Relaxed crystal structures

CsSnBr2F (Cm), relaxed in HSE06:
{"group": "Cm", "cell": {"a": 8.376, "b": 8.527, "c": 5.006, "beta": 95.15}, "sites": [["Cs", "2a", 0, 0, 0], ["Sn", "2a", 0.4497, 0, 0.5135], ["Br", "4b", 0.2193, 0.2501, 0.5208], ["F", "2a", 0.4023, 0, 0.1094]]}

CsSnI3 (Pm-3m), relaxed in HSE06:
{"group": "Pm-3m", "cell": {"a": 6.26}, "sites": [["Cs", "1a", 0, 0, 0], ["Sn", "1b", 0.5, 0.5, 0.5], ["I", "3c", 0, 0.5, 0.5]]}

Cs2PbSnI6 (Fm-3m), relaxed in HSE06:
{"group": "Fm-3m", "cell": {"a": 12.626}, "sites": [["Cs", "8c", 0.25, 0.25, 0.25], ["Sn", "4a", 0, 0, 0], ["Pb", "4b", 0.5, 0.5, 0.5], ["I", "24e", 0.2476, 0, 0]]}

CsSnI3 (R-3), relaxed in HSE06:
{"group": "R-3", "cell": {"a": 8.791, "c": 25.095}, "sites": [["Cs", "6c", 0, 0, 0.3675], ["Sn", "6c", 0, 0, 0.1775], ["I", "18f", 0.3059, 0.0598, 0.2446]]}

CsSrI3 (R-3), relaxed in HSE06:
{"group": "R-3", "cell": {"a": 8.759, "c": 25.302}, "sites": [["Cs", "6c", 0, 0, 0.3608], ["Sr", "6c", 0, 0, 0.1618], ["I", "18f", 0.3225, 0.0574, 0.2428]]}

Cs2PbSnI6 (R3), relaxed in HSE06:
{"group": "R3", "cell": {"a": 8.647, "c": 25.251}, "sites": [["Cs", "3a", 0, 0, 0.365], ["Cs", "3a", 0, 0, 0.638], ["Sn", "3a", 0, 0, 0.1704], ["Pb", "3a", 0, 0, 0.8313], ["I", "9b", 0.3147, 0.06, 0.2428], ["I", "9b", 0.6777, 0.9354, 0.7578]]}

CsSnI3 (P63), relaxed in HSE06:
{"group": "P6_3", "cell": {"a": 8.288, "c": 9.837}, "sites": [["Cs", "2a", 0, 0, 0.098], ["Sn", "2b", "1/3", "2/3", -0.0056], ["I", "6c", 0.3565, 0.3772, 0.8471]]}

Cs2PbSnI6 (P-3m1), relaxed in HSE06:
{"group": "P-3m1", "cell": {"a": 8.614, "c": 7.812}, "sites": [["Cs", "2d", "1/3", "2/3", 0.7882], ["Sn", "1a", 0, 0, 0], ["Pb", "1b", 0, 0, 0.5], ["I", "6i", 0.1702, 0.8298, 0.2449]]}

Cs2PbSnI6 (P312), relaxed in HSE06:
{"group": "P312", "cell": {"a": 8.325, "c": 8.929}, "sites": [["Cs", "1a", 0, 0, 0], ["Cs", "1c", "1/3", "2/3", 0], ["Sn", "1d", "1/3", "2/3", 0.5], ["Pb", "1f", "2/3", "1/3", 0.5], ["I", "6l", 0.3535, 0.9968, 0.2979]]}
